Relaxed structures: C2/m TaAs2(20-1) on Fm-3m SrF2(111)

5 cells of TaAs2(20-1) on 8 of SrF2(111), with [1-52] along [2-31]; the film is strained by +4.0% and −4.1% in the plane and +0.4% along its normal. The learned potential PET-MAD placed the film on the substrate, for up to three pairs of terminations. DFT then relaxed up to 6 Å on each side of the interface, with the rest of the substrate held and the rest of the film rigid, and the same atoms of each slab alone.

The interface (60 As, 96 F, 48 Sr and 30 Ta atoms), relaxed in r2SCAN+rVV10:
234
Lattice="-2.0414 10.6073 0 -10.2068 -3.5358 0 0 0 46.08" pbc="T T F"
F -10.202 -3.534 6.763
F -8.161 0.002 6.763
F -4.078 0.002 6.763
F -10.202 3.538 6.763
F -6.12 3.538 6.763
F -2.037 3.538 6.763
F -8.161 7.073 6.763
F -4.078 7.073 6.763
Sr -8.163 -2.358 7.578
Sr -10.205 1.178 7.578
Sr -6.122 1.178 7.578
Sr -2.039 1.178 7.578
Sr -8.163 4.714 7.578
Sr -4.081 4.714 7.578
Sr -6.122 8.249 7.578
Sr -2.039 8.249 7.578
F -10.203 -1.179 8.417
F -6.12 -1.179 8.417
F -8.162 2.357 8.417
F -4.079 2.357 8.417
F -10.203 5.893 8.417
F -6.12 5.893 8.417
F -2.037 5.893 8.417
F -4.079 9.428 8.417
F -8.164 -2.356 10.055
F -10.205 1.18 10.055
F -6.123 1.18 10.055
F -2.04 1.18 10.055
F -8.164 4.716 10.055
F -4.081 4.716 10.055
F -6.123 8.252 10.055
F -2.04 8.251 10.055
Sr -10.209 -1.178 10.894
Sr -6.126 -1.178 10.894
Sr -8.168 2.357 10.894
Sr -4.085 2.357 10.894
Sr -10.209 5.893 10.894
Sr -6.126 5.893 10.894
Sr -2.043 5.893 10.894
Sr -4.085 9.429 10.894
F -8.165 0 11.731
F -4.083 0 11.731
F 0 0 11.731
F -10.207 3.536 11.731
F -6.124 3.536 11.731
F -2.041 3.536 11.731
F -8.165 7.071 11.731
F -4.083 7.072 11.731
F -10.207 -1.179 13.398
F -6.124 -1.179 13.398
F -8.165 2.357 13.398
F -4.083 2.357 13.398
F -10.207 5.893 13.398
F -6.124 5.893 13.398
F -2.041 5.893 13.398
F -4.083 9.429 13.398
Sr -8.165 0 14.231
Sr -4.083 0 14.231
Sr 0 0 14.231
Sr -10.207 3.536 14.231
Sr -6.124 3.536 14.231
Sr -2.041 3.536 14.231
Sr -8.165 7.071 14.231
Sr -4.083 7.072 14.231
F -8.165 -2.357 15.065
F -10.207 1.179 15.065
F -6.124 1.179 15.065
F -2.041 1.179 15.065
F -8.165 4.714 15.065
F -4.083 4.714 15.065
F -6.124 8.25 15.065
F -2.041 8.25 15.065
F -8.165 0 16.731
F -4.083 0 16.731
F 0 0 16.731
F -10.207 3.536 16.731
F -6.124 3.536 16.731
F -2.041 3.536 16.731
F -8.165 7.071 16.731
F -4.083 7.072 16.731
Sr -8.165 -2.357 17.565
Sr -10.207 1.179 17.565
Sr -6.124 1.179 17.565
Sr -2.041 1.179 17.565
Sr -8.165 4.714 17.565
Sr -4.083 4.714 17.565
Sr -6.124 8.25 17.565
Sr -2.041 8.25 17.565
F -10.207 -1.179 18.398
F -6.124 -1.179 18.398
F -8.165 2.357 18.398
F -4.083 2.357 18.398
F -10.207 5.893 18.398
F -6.124 5.893 18.398
F -2.041 5.893 18.398
F -4.083 9.429 18.398
F -8.165 -2.357 20.065
F -10.207 1.179 20.065
F -6.124 1.179 20.065
F -2.041 1.179 20.065
F -8.165 4.714 20.065
F -4.083 4.714 20.065
F -6.124 8.25 20.065
F -2.041 8.25 20.065
Sr -10.219 -1.171 20.848
Sr -6.118 -1.15 20.928
Sr -8.161 2.34 20.891
Sr -4.085 2.359 20.884
Sr -10.224 5.877 20.921
Sr -6.107 5.883 20.899
Sr -2.043 5.895 20.884
Sr -4.065 9.429 20.893
F -10.204 -3.495 21.682
F -8.203 -0.021 21.683
F -4.012 0.012 21.741
F -10.185 3.475 21.744
F -6.142 3.52 21.702
F -2.071 3.555 21.721
F -4.079 7.089 21.705
F -8.162 7.074 21.764
F -10.275 -1.132 23.288
F -6.118 -0.745 23.411
F -8.049 2.203 23.404
F -4.139 2.433 23.372
F -10.524 5.699 23.406
F -5.849 5.726 23.412
F -2.126 5.913 23.375
F -3.872 9.389 23.412
Sr -10.197 -3.379 24.167
Sr -8.304 -0.073 24.177
Sr -3.971 0.029 24.221
Sr -10.182 3.439 24.227
Sr -6.16 3.482 24.201
Sr -2.061 3.551 24.197
Sr -8.095 7.019 24.171
Sr -4.058 7.112 24.21
F -6.121 8.269 24.415
F -8.05 -2.414 24.507
F -8.178 4.69 24.451
F -10.284 1.146 24.836
F -2.035 1.262 24.806
F -3.736 4.611 25.815
F -5.32 1.727 25.87
F -2.067 7.399 25.857
As -9.432 -1.543 27.207
As -7.901 1.251 27.22
As -2.926 9.88 27.229
As -6.345 4.215 27.28
As -4.714 7.058 27.288
As -4.464 -0.735 27.393
As -9.694 4.364 27.389
As -8.126 7.135 27.398
As -2.754 2.143 27.559
As -1.118 4.98 27.578
Ta -5.363 1.748 27.997
Ta -3.766 4.616 27.972
Ta -2.086 7.435 27.992
Ta -6.957 -1.089 28.2
Ta -10.631 6.696 28.202
Ta -9.461 0.346 29.184
Ta -0.875 1.077 29.188
Ta -7.853 3.183 29.172
Ta -6.238 6.042 29.202
Ta -4.57 8.873 29.179
As -1.9 3.53 29.638
As -3.514 0.674 29.672
As -10.431 2.84 29.668
As -8.791 5.613 29.779
As -7.141 8.47 29.781
As -6.924 0.807 30.04
As -5.32 3.63 30.002
As -3.69 6.454 30.002
As -2.047 9.256 30.041
As -8.554 -2.048 30.078
As -9.232 0.234 31.893
As -0.661 0.934 31.894
As -7.596 3.059 31.887
As -5.963 5.884 31.892
As -4.333 8.712 31.889
As -5.748 -1.78 32.131
As -4.115 1.049 32.131
As -11.056 3.17 32.131
As -2.482 3.877 32.131
As -9.422 5.999 32.131
Ta -8.318 -2.187 32.736
Ta -6.684 0.642 32.736
Ta -5.051 3.47 32.736
Ta -3.418 6.299 32.736
Ta -1.785 9.128 32.736
Ta -2.278 -0.01 33.828
Ta -9.218 2.111 33.828
Ta -0.645 2.818 33.828
Ta -7.585 4.94 33.828
Ta -5.952 7.768 33.828
As -4.851 -0.425 34.434
As -3.218 2.404 34.434
As -10.159 4.525 34.434
As -1.585 5.232 34.434
As -8.526 7.354 34.434
As -9.911 -3.144 34.675
As -8.278 -0.315 34.675
As -6.645 2.513 34.675
As -5.012 5.342 34.675
As -3.379 8.171 34.675
As -10.608 -0.863 36.499
As -2.034 -0.156 36.499
As -8.975 1.965 36.499
As -7.342 4.794 36.499
As -5.709 7.623 36.499
As -5.484 -0.05 36.83
As -3.851 2.779 36.83
As -10.792 4.9 36.83
As -2.218 5.607 36.83
As -9.159 7.729 36.83
Ta -9.689 -3.28 37.405
Ta -8.056 -0.451 37.405
Ta -6.423 2.377 37.405
Ta -4.79 5.206 37.405
Ta -3.157 8.035 37.405
Ta -3.614 -1.127 38.389
Ta -10.555 0.995 38.389
Ta -1.981 1.702 38.389
Ta -8.922 3.824 38.389
Ta -7.289 6.652 38.389
As -6.138 -1.557 39.053
As -4.505 1.271 39.053
As -11.446 3.393 39.053
As -2.872 4.1 39.053
As -9.813 6.221 39.053
As -9.734 -1.366 39.364
As -8.101 1.462 39.364
As -6.468 4.291 39.364
As -4.834 7.119 39.364
As -3.201 9.948 39.364

The strained slab of C2/m TaAs2(20-1) alone (60 As and 30 Ta atoms), relaxed in r2SCAN+rVV10:
90
Lattice="-2.0414 10.6073 0 -10.2068 -3.5358 0 0 0 25.6" pbc="T T F"
As -9.448 -1.529 6.7
As -7.815 1.299 6.7
As -6.182 4.128 6.7
As -4.549 6.957 6.7
As -2.915 9.785 6.7
As -4.466 -0.634 6.952
As -2.832 2.195 6.952
As -9.773 4.316 6.952
As -1.2 5.023 6.952
As -8.14 7.145 6.952
Ta -6.985 -1.066 7.691
Ta -5.351 1.763 7.691
Ta -3.718 4.591 7.691
Ta -10.659 6.713 7.691
Ta -2.085 7.42 7.691
Ta -9.463 0.365 8.671
Ta -0.889 1.072 8.671
Ta -7.83 3.194 8.671
Ta -6.197 6.022 8.671
Ta -4.564 8.851 8.671
As -3.473 0.678 9.207
As -10.414 2.8 9.207
As -1.84 3.507 9.207
As -8.781 5.628 9.207
As -7.147 8.457 9.207
As -8.579 -2.031 9.575
As -6.946 0.797 9.575
As -5.312 3.626 9.575
As -3.679 6.455 9.575
As -2.046 9.283 9.575
As -9.229 0.232 11.399
As -0.655 0.939 11.399
As -7.596 3.061 11.4
As -5.962 5.889 11.399
As -4.329 8.718 11.4
As -5.744 -1.777 11.646
As -4.111 1.052 11.646
As -11.051 3.173 11.646
As -2.478 3.88 11.646
As -9.418 6.002 11.646
Ta -8.313 -2.184 12.251
Ta -6.68 0.645 12.251
Ta -5.047 3.473 12.251
Ta -3.414 6.302 12.251
Ta -1.781 9.131 12.251
Ta -2.273 -0.007 13.344
Ta -9.214 2.114 13.344
Ta -0.64 2.821 13.344
Ta -7.581 4.943 13.344
Ta -5.948 7.771 13.344
As -4.847 -0.422 13.949
As -3.214 2.407 13.949
As -10.154 4.528 13.949
As -1.581 5.235 13.949
As -8.521 7.357 13.949
As -9.907 -3.141 14.19
As -8.274 -0.312 14.19
As -6.641 2.516 14.19
As -5.007 5.345 14.19
As -3.374 8.174 14.19
As -10.604 -0.86 16.015
As -2.03 -0.153 16.015
As -8.971 1.968 16.015
As -7.337 4.797 16.015
As -5.704 7.626 16.015
As -5.48 -0.047 16.345
As -3.847 2.781 16.345
As -10.788 4.903 16.345
As -2.214 5.61 16.345
As -9.155 7.732 16.345
Ta -9.685 -3.277 16.92
Ta -8.052 -0.448 16.92
Ta -6.418 2.38 16.92
Ta -4.785 5.209 16.92
Ta -3.152 8.037 16.92
Ta -3.61 -1.124 17.904
Ta -10.551 0.998 17.904
Ta -1.977 1.705 17.904
Ta -8.918 3.826 17.904
Ta -7.284 6.655 17.904
As -6.134 -1.554 18.568
As -4.501 1.274 18.568
As -11.441 3.396 18.568
As -2.868 4.103 18.568
As -9.808 6.224 18.568
As -9.729 -1.364 18.879
As -8.096 1.465 18.879
As -6.463 4.294 18.879
As -4.83 7.122 18.879
As -3.197 9.951 18.879
